Relaxed structures: Pbca HfO2(010) on Pmc21 ScAlN2(010) [wurtzite (10-10)]

2 cells of HfO2(010) on 3 of ScAlN2(010), with [100] along [001]; the film is strained by −2.1% and −4.4% in the plane and +2.9% along its normal. The learned potential PET-MAD placed the film on the substrate, for up to three pairs of terminations. DFT then relaxed up to 6 Å on each side of the interface, with the rest of the substrate held and the rest of the film rigid, and the same atoms of each slab alone.

The interface (24 Al, 32 Hf, 48 N, 64 O and 24 Sc atoms), relaxed in r2SCAN+rVV10:
192
Lattice="0 4.9339 0 -9.9652 0 0 0 0 56" pbc="T T F"
Sc -6.649 4.903 6.539
Sc -3.328 4.903 6.539
Sc -0.006 4.903 6.539
N -6.65 2.862 6.564
N -3.328 2.862 6.564
N -0.006 2.862 6.564
Al -8.311 2.433 7.401
Al -4.989 2.433 7.401
Al -1.668 2.433 7.401
N -8.311 0.511 7.546
N -4.989 0.511 7.546
N -1.667 0.511 7.546
N -8.31 2.97 9.216
N -4.988 2.97 9.216
N -1.666 2.97 9.216
Al -8.309 4.844 9.335
Al -4.988 4.844 9.335
Al -1.666 4.844 9.335
N -6.648 0.309 10.241
N -3.326 0.309 10.241
N -0.005 0.309 10.241
Sc -6.647 2.473 10.288
Sc -3.325 2.473 10.288
Sc -0.004 2.473 10.288
Sc -6.644 0.003 12.357
Sc -3.322 0.003 12.357
Sc 0 0.003 12.357
N -6.644 2.775 12.405
N -3.322 2.775 12.405
N 0 2.775 12.405
Al -8.304 2.375 13.332
Al -4.983 2.375 13.332
Al -1.661 2.375 13.332
N -8.304 0.497 13.451
N -4.983 0.497 13.451
N -1.661 0.497 13.451
N -8.304 2.964 15.103
N -4.983 2.964 15.103
N -1.661 2.964 15.103
Al -8.304 4.842 15.222
Al -4.983 4.842 15.222
Al -1.661 4.842 15.222
N -6.644 0.308 16.149
N -3.322 0.308 16.149
N 0 0.308 16.149
Sc -6.644 2.47 16.197
Sc -3.322 2.47 16.197
Sc 0 2.47 16.197
Sc -6.644 0.003 18.273
Sc -3.322 0.003 18.273
Sc 0 0.003 18.273
N -6.644 2.775 18.32
N -3.322 2.775 18.32
N 0 2.775 18.32
Al -8.304 2.375 19.248
Al -4.983 2.375 19.248
Al -1.661 2.375 19.248
N -8.304 0.497 19.366
N -4.983 0.497 19.366
N -1.661 0.497 19.366
N -8.304 2.964 21.019
N -4.983 2.964 21.019
N -1.661 2.964 21.019
Al -8.304 4.842 21.138
Al -4.983 4.842 21.138
Al -1.661 4.842 21.138
N -6.644 0.308 22.065
N -3.322 0.308 22.065
N 0 0.308 22.065
Sc -6.644 2.47 22.113
Sc -3.322 2.47 22.113
Sc 0 2.47 22.113
Sc -9.96 0.005 24.173
Sc -6.543 0 24.185
Sc -3.269 0.006 24.218
N -9.956 2.779 24.198
N -6.54 2.765 24.219
N -3.252 2.778 24.235
Al -8.273 2.367 25.023
N -8.243 0.497 25.157
Al -4.877 2.366 25.152
Al -1.609 2.382 25.204
N -1.636 0.499 25.329
N -4.903 0.486 25.383
N -8.284 2.983 26.739
N -4.843 2.934 26.933
Al -8.327 4.843 26.936
N -1.588 2.993 26.981
Al -4.885 4.791 27.18
Al -1.553 4.878 27.153
Sc -6.625 2.358 27.704
N -6.7 0.157 27.932
N -9.852 0.486 27.859
Sc -9.8 2.532 27.956
Sc -3.239 2.43 28.052
N -3.183 0.23 28.256
O -6.752 2.178 29.647
O -9.109 3.423 29.721
Hf -7.197 0.174 30.042
O -3.66 2.318 30.017
O -5.246 4.678 30.148
Hf -3.307 0.31 30.631
Hf -5.394 2.686 31.097
Hf -0.271 2.821 31.188
O -1.85 4.023 31.621
O -1.791 1.483 31.753
O -6.934 3.857 31.848
O -6.718 1.337 31.916
O -9.271 1.396 32.189
O -4.302 1.379 32.289
O -4.231 3.916 32.327
O -9.325 3.876 32.534
Hf -0.744 0.257 33.22
Hf -5.733 0.136 33.287
Hf -7.906 2.576 33.275
Hf -2.914 2.65 33.256
O -7.466 0.738 34.24
O -2.502 0.782 34.188
O -6.124 3.18 34.163
O -1.197 3.253 34.16
O -0.007 0.783 35.04
O -4.994 0.75 35.084
O -8.623 3.193 35.108
O -3.659 3.219 35.071
Hf -8.225 0.165 36.002
Hf -3.243 0.165 36.002
Hf -5.415 2.635 36.002
Hf -0.432 2.635 36.002
O -6.865 1.431 36.975
O -1.882 1.431 36.975
O -6.774 3.898 36.977
O -1.792 3.898 36.977
O -9.265 1.416 37.416
O -4.283 1.416 37.416
O -9.356 3.884 37.414
O -4.373 3.884 37.414
Hf -5.732 0.213 38.39
Hf -0.75 0.213 38.39
Hf -7.905 2.681 38.389
Hf -2.923 2.681 38.389
O -6.158 2.076 39.328
O -1.175 2.076 39.328
O -7.487 4.545 39.326
O -2.504 4.545 39.326
O -8.649 2.076 40.192
O -3.666 2.076 40.192
O -4.995 4.545 40.194
O -0.012 4.545 40.194
Hf -8.224 0.213 41.13
Hf -3.241 0.213 41.13
Hf -5.413 2.683 41.13
Hf -0.43 2.683 41.13
O -6.773 1.418 42.104
O -1.791 1.418 42.104
O -6.864 3.885 42.105
O -1.882 3.885 42.105
O -9.355 1.431 42.543
O -4.373 1.431 42.543
O -9.266 3.897 42.543
O -4.283 3.897 42.543
Hf -5.733 0.167 43.517
Hf -0.75 0.167 43.517
Hf -7.905 2.634 43.517
Hf -2.923 2.634 43.517
O -7.483 0.776 44.466
O -2.5 0.776 44.466
O -6.156 3.243 44.467
O -1.173 3.243 44.467
O -4.985 0.791 45.32
O -0.003 0.791 45.32
O -8.652 3.258 45.319
O -3.67 3.258 45.319
Hf -8.262 0.18 46.271
Hf -3.279 0.18 46.271
Hf -5.375 2.647 46.27
Hf -0.392 2.647 46.27
O -6.818 1.384 47.193
O -1.836 1.384 47.193
O -6.819 3.851 47.194
O -1.836 3.851 47.194
O -9.22 1.46 47.723
O -4.237 1.46 47.723
O -9.399 3.927 47.722
O -4.417 3.927 47.722
Hf -5.858 0.283 48.632
Hf -0.876 0.283 48.632
Hf -7.779 2.75 48.632
Hf -2.797 2.75 48.632
O -6.229 1.965 49.614
O -1.246 1.965 49.614
O -7.41 4.433 49.613
O -2.428 4.433 49.613

The strained slab of Pbca HfO2(010) alone (32 Hf and 64 O atoms), relaxed in r2SCAN+rVV10:
96
Lattice="0 4.9339 0 -9.9652 0 0 0 0 33.6" pbc="T T F"
O -8.469 1.904 6.983
O -3.486 1.904 6.983
O -9.717 4.371 6.983
O -4.735 4.371 6.983
Hf -8.13 0.187 7.928
Hf -3.147 0.187 7.928
Hf -5.074 2.654 7.929
Hf -0.091 2.654 7.929
O -6.508 1.363 8.852
O -1.526 1.363 8.852
O -6.695 3.831 8.852
O -1.712 3.831 8.852
O -9.094 1.29 9.372
O -4.111 1.291 9.372
O -9.093 3.757 9.372
O -4.11 3.757 9.372
Hf -5.549 0.087 10.296
Hf -0.567 0.087 10.295
Hf -7.654 2.554 10.295
Hf -2.672 2.554 10.295
O -7.267 0.686 11.235
O -2.284 0.686 11.235
O -5.937 3.154 11.236
O -0.955 3.154 11.236
O -9.763 0.674 12.107
O -4.78 0.674 12.107
O -8.423 3.14 12.107
O -3.44 3.14 12.107
Hf -8.007 0.077 13.042
Hf -3.025 0.077 13.042
Hf -5.197 2.547 13.042
Hf -0.214 2.547 13.042
O -6.646 1.343 14.015
O -1.664 1.343 14.015
O -6.556 3.81 14.018
O -1.574 3.81 14.018
O -9.047 1.328 14.456
O -4.065 1.328 14.456
O -9.138 3.796 14.455
O -4.155 3.796 14.455
Hf -5.514 0.126 15.431
Hf -0.532 0.126 15.431
Hf -7.687 2.593 15.429
Hf -2.704 2.593 15.429
O -5.94 1.988 16.369
O -0.957 1.988 16.369
O -7.268 4.457 16.366
O -2.286 4.457 16.366
O -8.431 1.988 17.232
O -3.448 1.988 17.232
O -9.759 4.457 17.234
O -4.777 4.457 17.234
Hf -8.005 0.125 18.17
Hf -3.023 0.125 18.17
Hf -5.194 2.595 18.171
Hf -0.212 2.595 18.171
O -6.555 1.33 19.144
O -1.573 1.33 19.144
O -6.646 3.797 19.146
O -1.663 3.797 19.146
O -9.137 1.343 19.584
O -4.154 1.343 19.584
O -9.047 3.809 19.583
O -4.065 3.809 19.583
Hf -5.515 0.079 20.557
Hf -0.532 0.079 20.557
Hf -7.687 2.546 20.558
Hf -2.705 2.546 20.558
O -7.264 0.688 21.506
O -2.282 0.688 21.506
O -5.937 3.155 21.508
O -0.955 3.155 21.508
O -9.75 0.703 22.36
O -4.767 0.703 22.36
O -8.434 3.17 22.36
O -3.451 3.17 22.36
Hf -8.043 0.092 23.311
Hf -3.061 0.092 23.311
Hf -5.157 2.559 23.31
Hf -0.174 2.559 23.31
O -6.6 1.296 24.233
O -1.617 1.296 24.233
O -6.601 3.763 24.234
O -1.618 3.763 24.234
O -9.001 1.372 24.763
O -4.019 1.372 24.763
O -9.181 3.839 24.762
O -4.198 3.839 24.762
Hf -5.64 0.195 25.672
Hf -0.657 0.195 25.672
Hf -7.561 2.662 25.672
Hf -2.578 2.662 25.672
O -6.011 1.877 26.654
O -1.028 1.877 26.654
O -7.192 4.345 26.654
O -2.209 4.345 26.654
